Relaxed structures from a DFT study of these cases:
- Cu (Fm-3m)
- pseudomorphic Cu on bare cubic TaN(100)

They can include metastable forms and reference structures, such as a clean host or a free molecule. Learned potentials proposed many of the starting structures, and made any amorphous part.

Whole layers (CuN3Ta3), relaxed in r2SCAN+rVV10 with the first 2 atoms held:
7
Lattice="3.1022 0 0 0 3.1022 0 0 0 26.5" pbc="T T F"
Ta 0 0 2
N 1.551 1.551 2
N 0 0 4.093
Ta 1.551 1.551 4.239
Ta 0 0 6.405
N 1.551 1.551 6.452
Cu 0 0 8.916

Whole layers (CuN3Ta3), relaxed in r2SCAN+rVV10 with the first 2 atoms held:
7
Lattice="3.1022 0 0 0 3.1022 0 0 0 26.5" pbc="T T F"
Ta 0 0 2
N 1.551 1.551 2
N 0 0 4.112
Ta 1.551 1.551 4.211
Ta 0 0 6.415
N 1.551 1.551 6.41
Cu 0 1.551 8.616

Whole layers (CuN3Ta3), relaxed in PBEsol with the first 2 atoms held:
7
Lattice="3.1022 0 0 0 3.1022 0 0 0 26.5" pbc="T T F"
Ta 0 0 2
N 1.551 1.551 2
Ta 1.551 1.551 4.131
N 0 0 4.185
N 1.551 1.551 6.313
Ta 0 0 6.491
Cu 1.551 1.551 8.291

Whole layers (CuN3Ta3), relaxed in rev-vdW-DF2 with the first 2 atoms held:
7
Lattice="3.1022 0 0 0 3.1022 0 0 0 26.5" pbc="T T F"
Ta 0 0 2
N 1.551 1.551 2
Ta 1.551 1.551 4.148
N 0 0 4.275
N 1.551 1.551 6.294
Ta 0 0 6.806
Cu 1.551 1.551 8.538

Whole layers (CuN3Ta3), relaxed in RPBE with the first 2 atoms held:
7
Lattice="3.1022 0 0 0 3.1022 0 0 0 26.5" pbc="T T F"
Ta 0 0 2
N 1.551 1.551 2
Ta 1.551 1.551 4.171
N 0 0 4.283
N 1.551 1.551 6.347
Ta 0 0 6.934
Cu 1.551 1.551 8.703

Whole layers (CuN3Ta3, net moment 0.1 μB), relaxed in r2SCAN+rVV10 with the first 2 atoms held:
7
Lattice="3.1022 0 0 0 3.1022 0 0 0 26.5" pbc="T T F"
Ta 0 0 2
N 1.551 1.551 2
Ta 1.551 1.551 4.132
N 0 0 4.266
N 1.551 1.551 6.262
Ta 0 0 6.796
Cu 1.551 1.551 8.479

Whole layers (Cu2N3Ta3), relaxed in r2SCAN+rVV10 with the first 2 atoms held:
8
Lattice="3.1022 0 0 0 3.1022 0 0 0 26.5" pbc="T T F"
Ta 0 0 2
N 1.551 1.551 2
N 0 0 4.083
Ta 1.551 1.551 4.279
Ta 0 0 6.383
N 1.551 1.551 6.508
Cu 0 1.551 8.702
Cu 1.551 0 9.574

Whole layers (Cu2N3Ta3), relaxed in r2SCAN+rVV10 with the first 2 atoms held:
8
Lattice="3.1022 0 0 0 3.1022 0 0 0 26.5" pbc="T T F"
Ta 0 0 2
N 1.551 1.551 2
N 0 0 4.077
Ta 1.551 1.551 4.265
Ta 0 0 6.391
N 1.551 1.551 6.49
Cu 0 0 9.024
Cu 1.551 1.551 9.885

Whole layers (Cu2N3Ta3), relaxed in r2SCAN+rVV10 with the first 2 atoms held:
8
Lattice="3.1022 0 0 0 3.1022 0 0 0 26.5" pbc="T T F"
Ta 0 0 2
N 1.551 1.551 2
Ta 1.966 1.967 4.215
N 0.424 0.425 4.705
N 1.962 1.963 6.481
Ta 0.403 0.404 6.841
Cu 1.96 1.961 8.58
Cu 0.409 0.41 9.538

Whole layers (Cu2N3Ta3), relaxed in PBEsol with the first 2 atoms held:
8
Lattice="3.1022 0 0 0 3.1022 0 0 0 26.5" pbc="T T F"
Ta 0 0 2
N 1.551 1.551 2
Ta 1.551 1.551 4.108
N 0 0 4.256
N 1.551 1.551 6.299
Ta 0 0 6.56
Cu 1.551 1.551 8.329
Cu 0 0 9.265

Whole layers (Cu2N3Ta3), relaxed in rev-vdW-DF2 with the first 2 atoms held:
8
Lattice="3.1022 0 0 0 3.1022 0 0 0 26.5" pbc="T T F"
Ta 0 0 2
N 1.551 1.551 2
Ta 1.551 1.551 4.126
N 0 0 4.334
N 1.551 1.551 6.341
Ta 0 0 6.693
Cu 1.551 1.551 8.457
Cu 0 0 9.431

Whole layers (Cu2N3Ta3), relaxed in RPBE with the first 2 atoms held:
8
Lattice="3.1022 0 0 0 3.1022 0 0 0 26.5" pbc="T T F"
Ta 0 0 2
N 1.551 1.551 2
Ta 1.551 1.551 4.15
N 0 0 4.398
N 1.551 1.551 6.406
Ta 0 0 6.818
Cu 1.551 1.551 8.6
Cu 0 0 9.645

Whole layers (Cu2N3Ta3), relaxed in r2SCAN+rVV10 with the first 2 atoms held:
8
Lattice="3.1022 0 0 0 3.1022 0 0 0 26.5" pbc="T T F"
Ta 0 0 2
N 1.551 1.551 2
Ta 1.551 1.551 4.106
N 0 0 4.332
N 1.551 1.551 6.312
Ta 0 0 6.696
Cu 1.551 1.551 8.42
Cu 0 0 9.351

Whole layers (Cu3N3Ta3), relaxed in r2SCAN+rVV10 with the first 2 atoms held:
9
Lattice="3.1022 0 0 0 3.1022 0 0 0 26.5" pbc="T T F"
Ta 0 0 2
N 1.551 1.551 2
Ta 1.551 1.551 4.106
N 0 0 4.317
N 1.551 1.551 6.316
Ta 0 0 6.711
Cu 1.551 1.551 8.411
Cu 0 0 9.573
Cu 1.551 1.551 10.801

Whole layers (Cu3N3Ta3), relaxed in r2SCAN+rVV10 with the first 2 atoms held:
9
Lattice="3.1022 0 0 0 3.1022 0 0 0 26.5" pbc="T T F"
Ta 0 0 2
N 1.551 1.551 2
Ta 1.143 1.143 4.161
N 2.683 2.683 4.596
N 1.153 1.153 6.435
Ta 2.726 2.726 6.766
Cu 1.171 1.171 8.487
Cu 2.718 2.718 9.672
Cu 1.166 1.166 10.88

Whole layers (Cu3N3Ta3), relaxed in PBEsol with the first 2 atoms held:
9
Lattice="3.1022 0 0 0 3.1022 0 0 0 26.5" pbc="T T F"
Ta 0 0 2
N 1.551 1.551 2
Ta 1.896 1.896 4.103
N 0.355 0.355 4.427
N 1.872 1.871 6.328
Ta 0.298 0.297 6.632
Cu 1.854 1.853 8.351
Cu 0.308 0.307 9.535
Cu 1.861 1.86 10.738

Whole layers (Cu3N3Ta3), relaxed in rev-vdW-DF2 with the first 2 atoms held:
9
Lattice="3.1022 0 0 0 3.1022 0 0 0 26.5" pbc="T T F"
Ta 0 0 2
N 1.551 1.551 2
Ta 1.934 1.936 4.209
N 0.394 0.396 4.685
N 1.92 1.923 6.515
Ta 0.346 0.349 6.838
Cu 1.898 1.901 8.593
Cu 0.353 0.356 9.8
Cu 1.906 1.91 11.042

Whole layers (Cu3N3Ta3), relaxed in RPBE with the first 2 atoms held:
9
Lattice="3.1022 0 0 0 3.1022 0 0 0 26.5" pbc="T T F"
Ta 0 0 2
N 1.551 1.551 2
Ta 1.918 1.913 4.273
N 0.37 0.365 4.829
N 1.905 1.898 6.671
Ta 0.337 0.329 6.989
Cu 1.888 1.879 8.798
Cu 0.342 0.333 10.056
Cu 1.894 1.886 11.353

Whole layers (Cu3N3Ta3), relaxed in r2SCAN+rVV10 with the first 2 atoms held:
9
Lattice="3.1022 0 0 0 3.1022 0 0 0 26.5" pbc="T T F"
Ta 0 0 2
N 1.551 1.551 2
Ta 1.96 1.96 4.161
N 0.421 0.42 4.596
N 1.95 1.95 6.436
Ta 0.377 0.376 6.766
Cu 1.931 1.93 8.487
Cu 0.384 0.384 9.672
Cu 1.937 1.937 10.88
